Relaxed structures from a DFT study of In on Ga's site at the prismatic stacking fault on (11-20) in GaN (P63mc)

They can include metastable forms and reference structures, such as a clean host or a free molecule. Learned potentials proposed many of the starting structures, and made any amorphous part.

A guest at one site (Ga119InN120), relaxed in r2SCAN:
240
Lattice="10.3685 0 0 0 11.0286 0 -2.5921 0 24.0629" pbc="T T T"
In 0.003 0.919 0.732
N 3.2 0.92 0.732
Ga 5.17 0.919 0.732
N 8.255 0.92 0.731
N 0.631 4.585 0.731
Ga 2.586 4.597 0.732
N 5.823 4.596 0.731
Ga 7.776 4.594 0.731
Ga -0.001 6.427 0.732
N 3.226 6.436 0.732
Ga 5.18 6.433 0.732
N 8.414 6.433 0.731
N 0.686 9.954 0.731
Ga 2.617 10.078 0.732
N 5.786 10.097 0.731
Ga 7.733 10.09 0.731
N 5.786 1.843 2.336
Ga 7.733 1.848 2.342
N 3.233 3.695 2.328
Ga 5.179 3.688 2.328
N 8.409 3.677 2.329
N 0.636 7.321 2.34
Ga 2.588 7.346 2.33
N 5.821 7.346 2.327
Ga 7.773 7.347 2.326
Ga -0.003 9.151 2.34
N 3.233 9.181 2.34
Ga 5.179 9.182 2.335
N 8.409 9.189 2.323
Ga 2.617 1.854 2.353
Ga -0.003 3.706 2.355
N 0.686 1.912 2.461
N 3.233 0.914 3.936
Ga 5.179 0.914 3.931
N 8.409 0.924 3.92
N 0.637 4.61 3.946
Ga 2.588 4.601 3.926
N 5.821 4.595 3.923
Ga 7.773 4.598 3.923
Ga -0.006 6.434 3.938
N 3.231 6.436 3.925
Ga 5.182 6.433 3.922
N 8.41 6.437 3.922
N 0.63 10.108 3.919
Ga 2.586 10.109 3.922
N 5.823 10.107 3.92
Ga 7.776 10.111 3.918
Ga -0.003 0.925 3.962
N 0.636 1.837 5.55
Ga 2.588 1.84 5.522
N 5.821 1.836 5.518
Ga 7.773 1.842 5.518
Ga -0.002 3.674 5.525
N 3.228 3.678 5.515
Ga 5.181 3.673 5.513
N 8.413 3.679 5.515
N 0.636 7.357 5.522
Ga 2.59 7.358 5.515
N 5.82 7.351 5.514
Ga 7.772 7.358 5.513
Ga -0.003 9.192 5.518
N 3.227 9.195 5.516
Ga 5.181 9.189 5.513
N 8.412 9.196 5.513
Ga -0.007 0.907 7.12
N 3.23 0.927 7.111
Ga 5.179 0.908 7.103
N 8.411 0.927 7.108
N 0.636 4.591 7.112
Ga 2.586 4.608 7.101
N 5.82 4.588 7.104
Ga 7.77 4.608 7.099
Ga -0.006 6.424 7.104
N 3.228 6.442 7.105
Ga 5.178 6.422 7.099
N 8.412 6.443 7.103
N 0.636 10.103 7.11
Ga 2.587 10.122 7.102
N 5.82 10.102 7.104
Ga 7.77 10.122 7.099
N 0.647 1.836 8.698
N 5.831 1.835 8.687
Ga 2.591 1.858 8.704
Ga 7.774 1.858 8.702
Ga -0.002 3.659 8.705
N 3.239 3.682 8.686
Ga 5.182 3.659 8.7
N 8.423 3.682 8.685
N 0.647 7.349 8.688
N 5.831 7.348 8.684
Ga 2.591 7.372 8.701
Ga 7.774 7.372 8.699
Ga -0.002 9.171 8.703
N 3.239 9.195 8.686
Ga 5.182 9.172 8.7
N 8.423 9.195 8.684
Ga 5.189 0.934 10.248
Ga 2.597 4.582 10.248
Ga 7.781 4.582 10.246
Ga 0.005 6.449 10.249
Ga 5.189 6.449 10.247
Ga 2.597 10.095 10.248
Ga 7.781 10.095 10.246
Ga 0.005 0.935 10.254
N 3.248 0.975 10.254
N 8.432 0.975 10.251
N 0.656 4.541 10.254
N 5.84 4.54 10.251
N 3.248 6.491 10.252
N 8.432 6.491 10.25
N 0.655 10.054 10.253
N 5.84 10.054 10.251
Ga 2.598 0.933 12.1
Ga 7.781 0.933 12.097
N 0.656 0.973 12.098
N 5.84 0.975 12.095
N 3.248 4.54 12.095
N 8.432 4.54 12.093
Ga 0.005 4.582 12.1
Ga 5.189 4.582 12.098
Ga 2.597 6.449 12.099
Ga 7.781 6.449 12.098
N 0.656 6.491 12.096
N 5.84 6.49 12.094
Ga 0.005 10.094 12.1
N 3.248 10.053 12.096
Ga 5.189 10.095 12.099
N 8.432 10.053 12.094
Ga -0.002 1.857 13.646
Ga 5.182 1.858 13.645
Ga 2.59 3.658 13.646
Ga 7.774 3.658 13.643
Ga -0.002 7.372 13.647
Ga 5.182 7.372 13.646
Ga 2.59 9.172 13.647
Ga 7.774 9.172 13.644
N 3.239 1.834 13.661
N 8.423 1.835 13.656
N 0.647 3.681 13.661
N 5.831 3.681 13.66
N 3.239 7.348 13.661
N 8.423 7.349 13.659
N 0.647 9.194 13.662
N 5.831 9.195 13.66
N 0.636 0.927 15.239
Ga 2.586 0.907 15.245
N 5.82 0.927 15.239
Ga 7.77 0.907 15.238
Ga -0.006 4.608 15.245
N 3.228 4.588 15.241
Ga 5.178 4.608 15.245
N 8.412 4.589 15.237
N 0.636 6.441 15.241
Ga 2.586 6.422 15.246
N 5.82 6.441 15.241
Ga 7.77 6.422 15.243
Ga -0.006 10.122 15.246
N 3.228 10.102 15.242
Ga 5.178 10.122 15.246
N 8.412 10.102 15.238
Ga -0.003 1.842 16.828
N 3.228 1.837 16.828
Ga 5.18 1.842 16.828
N 8.413 1.838 16.817
N 0.636 3.68 16.83
Ga 2.589 3.674 16.831
N 5.82 3.68 16.83
Ga 7.773 3.675 16.826
N 3.228 7.35 16.831
Ga -0.003 7.356 16.831
Ga 5.181 7.356 16.831
N 8.412 7.351 16.827
N 0.636 9.193 16.83
Ga 2.589 9.187 16.832
N 5.82 9.193 16.83
Ga 7.773 9.187 16.828
N 0.637 0.92 18.416
Ga 2.589 0.918 18.419
N 5.819 0.92 18.418
Ga 7.771 0.917 18.401
N -1.956 4.598 18.414
Ga -0.003 4.597 18.421
N 3.228 4.595 18.423
Ga 5.181 4.598 18.422
N 0.636 6.435 18.422
Ga 2.589 6.433 18.423
N 5.82 6.436 18.423
Ga 7.773 6.434 18.418
N -1.956 10.11 18.417
Ga -0.003 10.112 18.421
N 3.228 10.109 18.423
Ga 5.18 10.111 18.422
N -1.956 1.839 19.977
Ga -0.004 1.838 20.005
N 3.229 1.838 20.009
Ga 5.181 1.839 20.009
N 0.636 3.676 20.012
Ga 2.589 3.675 20.013
N 5.821 3.677 20.012
Ga 7.774 3.676 20.002
N -1.956 7.359 20.005
Ga -0.002 7.355 20.012
N 3.227 7.354 20.013
Ga 5.18 7.355 20.013
N 0.635 9.192 20.012
Ga 2.588 9.191 20.014
N 5.82 9.193 20.014
Ga 7.773 9.194 20.008
N 0.641 0.913 21.591
Ga 2.586 0.915 21.595
N 5.817 0.922 21.606
Ga 7.773 0.926 21.563
N -1.956 4.611 21.58
Ga -0.004 4.6 21.6
N 3.229 4.596 21.603
Ga 5.18 4.597 21.602
N 0.639 6.435 21.602
Ga 2.59 6.433 21.604
N 5.818 6.435 21.603
Ga 7.771 6.434 21.588
N -1.962 10.109 21.607
Ga -0.006 10.108 21.604
N 3.231 10.108 21.606
Ga 5.184 10.11 21.608
N -1.907 1.912 23.066
N 3.194 1.843 23.191
Ga 5.141 1.848 23.184
Ga 0.025 1.853 23.173
N 0.641 3.694 23.198
Ga 2.586 3.689 23.198
N 5.817 3.677 23.197
Ga 7.774 3.706 23.171
N -1.956 7.321 23.187
Ga -0.004 7.345 23.196
N 3.229 7.346 23.2
Ga 5.181 7.347 23.2
N 0.641 9.181 23.186
Ga 2.586 9.182 23.191
N 5.817 9.189 23.203
Ga 7.773 9.151 23.186

A guest at one site (Ga119InN120), relaxed in r2SCAN:
240
Lattice="10.3685 0 0 0 11.0286 0 -2.5921 0 24.0629" pbc="T T T"
Ga -0.005 0.91 0.744
N 3.225 0.917 0.732
Ga 5.182 0.879 0.749
N 8.418 0.909 0.748
N 0.602 4.6 0.744
Ga -0.005 6.446 0.736
N 3.225 6.434 0.737
N 8.418 6.452 0.737
N 0.637 10.103 0.735
Ga 2.589 10.104 0.735
N 5.82 10.078 0.748
Ga 7.773 10.102 0.739
Ga 2.549 4.605 0.751
Ga 7.802 4.611 0.762
Ga 5.182 6.464 0.763
N 5.87 4.669 0.869
N 0.64 1.836 2.329
Ga 2.592 1.838 2.327
N 5.815 1.837 2.328
Ga 7.771 1.837 2.33
Ga -0.005 3.672 2.339
N 3.225 3.68 2.329
N 8.418 3.67 2.345
N 0.637 7.353 2.332
Ga 2.589 7.355 2.332
Ga 7.773 7.357 2.334
Ga -0.002 9.19 2.33
N 3.226 9.193 2.331
Ga 5.179 9.191 2.346
N 8.415 9.192 2.334
Ga 5.182 3.683 2.371
N 5.821 7.368 2.354
Ga -0.003 0.919 3.921
N 3.229 0.922 3.92
Ga 5.181 0.921 3.927
N 8.412 0.922 3.923
N 0.638 4.594 3.925
Ga 2.589 4.597 3.926
Ga 7.773 4.596 3.93
Ga -0.003 6.432 3.921
N 3.229 6.435 3.922
Ga 5.183 6.432 3.933
N 8.412 6.434 3.922
N 0.636 10.11 3.921
Ga 2.588 10.113 3.922
N 5.821 10.116 3.929
Ga 7.774 10.113 3.923
N 5.821 4.595 3.957
N 0.636 1.836 5.513
Ga 2.589 1.841 5.513
N 5.821 1.837 5.519
Ga 7.774 1.842 5.515
Ga -0.002 3.674 5.516
N 3.227 3.679 5.518
Ga 5.18 3.673 5.534
N 8.414 3.679 5.52
N 0.636 7.35 5.513
Ga 2.589 7.357 5.513
N 5.821 7.353 5.522
Ga 7.774 7.356 5.514
Ga -0.003 9.188 5.512
N 3.228 9.195 5.513
Ga 5.182 9.19 5.517
N 8.413 9.194 5.514
Ga -0.006 0.908 7.098
N 3.228 0.927 7.103
Ga 5.179 0.907 7.102
N 8.413 0.927 7.105
N 0.636 4.589 7.105
Ga 2.586 4.608 7.101
N 5.821 4.59 7.117
Ga 7.771 4.608 7.103
Ga -0.006 6.423 7.098
N 3.228 6.442 7.103
Ga 5.179 6.423 7.104
N 8.413 6.442 7.105
N 0.636 10.102 7.103
Ga 2.586 10.122 7.098
N 5.821 10.103 7.107
Ga 7.771 10.122 7.099
N 0.647 1.834 8.684
N 5.831 1.834 8.686
Ga 2.591 1.857 8.698
Ga 7.775 1.857 8.7
Ga -0.001 3.658 8.7
N 3.239 3.681 8.684
Ga 5.183 3.657 8.706
N 8.424 3.68 8.687
N 0.647 7.349 8.684
N 5.832 7.35 8.688
Ga 2.591 7.372 8.698
Ga 7.775 7.372 8.7
Ga -0.001 9.172 8.698
N 3.239 9.196 8.683
Ga 5.183 9.172 8.701
N 8.424 9.196 8.685
Ga 0.005 0.934 10.246
Ga 5.19 0.933 10.247
N 3.248 0.975 10.249
N 0.656 4.54 10.25
Ga 2.597 4.582 10.244
Ga 7.782 4.581 10.247
Ga 0.005 6.449 10.245
Ga 5.19 6.449 10.248
N 3.248 6.491 10.248
N 0.656 10.054 10.249
Ga 2.597 10.095 10.245
Ga 7.782 10.095 10.246
N 8.433 0.975 10.25
N 5.841 4.54 10.254
N 8.433 6.49 10.25
N 5.841 10.054 10.251
Ga 2.598 0.934 12.096
Ga 7.782 0.934 12.098
N 0.656 0.976 12.093
N 5.84 0.975 12.094
N 3.248 4.54 12.089
N 8.433 4.54 12.094
Ga 0.005 4.582 12.097
Ga 5.19 4.582 12.098
Ga 2.598 6.449 12.095
Ga 7.782 6.449 12.098
N 0.656 6.491 12.093
N 5.84 6.491 12.095
Ga 0.005 10.096 12.097
N 3.248 10.054 12.092
Ga 5.19 10.095 12.098
N 8.433 10.054 12.094
Ga -0.002 1.857 13.644
Ga 5.183 1.857 13.644
Ga 2.59 3.657 13.637
Ga 7.775 3.658 13.644
Ga -0.001 7.372 13.644
Ga 5.183 7.373 13.645
Ga 2.591 9.173 13.642
Ga 7.775 9.172 13.645
N 3.239 1.834 13.657
N 8.423 1.834 13.66
N 0.647 3.681 13.657
N 5.832 3.68 13.658
N 3.239 7.35 13.656
N 8.424 7.349 13.66
N 0.647 9.196 13.659
N 5.832 9.196 13.66
N 0.636 0.927 15.24
Ga 2.586 0.907 15.241
N 5.821 0.927 15.239
Ga 7.771 0.908 15.245
Ga -0.007 4.608 15.242
N 3.229 4.59 15.226
Ga 5.179 4.608 15.241
N 8.412 4.589 15.238
N 0.636 6.442 15.239
Ga 2.587 6.423 15.239
N 5.821 6.442 15.239
Ga 7.771 6.423 15.245
Ga -0.006 10.122 15.244
N 3.229 10.103 15.236
Ga 5.179 10.122 15.244
N 8.412 10.102 15.241
Ga -0.003 1.842 16.83
N 3.229 1.837 16.824
Ga 5.182 1.842 16.829
N 8.412 1.836 16.83
N 0.635 3.679 16.825
Ga 2.588 3.673 16.809
N 5.822 3.679 16.823
Ga 7.774 3.674 16.827
Ga -0.003 7.357 16.83
N 3.229 7.353 16.821
Ga 5.182 7.356 16.829
N 8.413 7.35 16.83
N 0.636 9.195 16.83
Ga 2.59 9.19 16.826
N 5.821 9.194 16.829
Ga 7.774 9.188 16.831
N 0.636 0.923 18.422
Ga 2.589 0.922 18.417
N 5.82 0.922 18.42
Ga 7.773 0.919 18.422
N -1.955 4.595 18.418
Ga -0.003 4.597 18.417
N 3.229 4.595 18.386
Ga 5.18 4.596 18.413
N 0.637 6.435 18.42
Ga 2.591 6.432 18.41
N 5.82 6.434 18.421
Ga 7.773 6.432 18.422
N -1.956 10.11 18.422
Ga -0.004 10.113 18.421
N 3.229 10.116 18.414
Ga 5.182 10.113 18.421
N -1.953 1.836 20.014
Ga 0 1.839 20.016
N 3.223 1.838 20.015
Ga 5.179 1.837 20.013
N 0.633 3.68 20.014
Ga 2.59 3.683 19.972
N 5.826 3.671 19.999
Ga 7.771 3.672 20.004
N -1.955 7.353 20.011
Ga -0.003 7.355 20.011
N 3.229 7.369 19.988
Ga 5.181 7.358 20.009
N 0.634 9.193 20.011
Ga 2.587 9.191 19.997
N 5.823 9.193 20.01
Ga 7.775 9.191 20.013
N 3.278 4.669 21.474
N 0.633 0.917 21.611
Ga 2.589 0.88 21.594
N 5.826 0.91 21.595
Ga 7.771 0.91 21.6
N -1.99 4.6 21.599
Ga -0.043 4.605 21.592
Ga 5.209 4.611 21.582
N 0.633 6.434 21.605
Ga 7.771 6.446 21.607
Ga 2.59 6.464 21.58
N 5.826 6.452 21.606
N -1.955 10.103 21.608
Ga -0.003 10.104 21.608
N 3.228 10.078 21.595
Ga 5.181 10.102 21.604
N 3.278 1.682 23.203
N -1.99 1.825 23.203
Ga -0.043 1.819 23.203
Ga 5.21 1.806 23.203
N 0.479 3.677 23.203
In 2.596 3.676 23.203
N 5.793 3.677 23.203
Ga 7.763 3.676 23.203
N 3.224 7.343 23.203
N -1.953 7.353 23.203
Ga 0 7.351 23.203
Ga 5.179 7.354 23.203
N 0.638 9.19 23.203
Ga 2.591 9.184 23.203
N 5.819 9.193 23.203
Ga 7.773 9.19 23.203
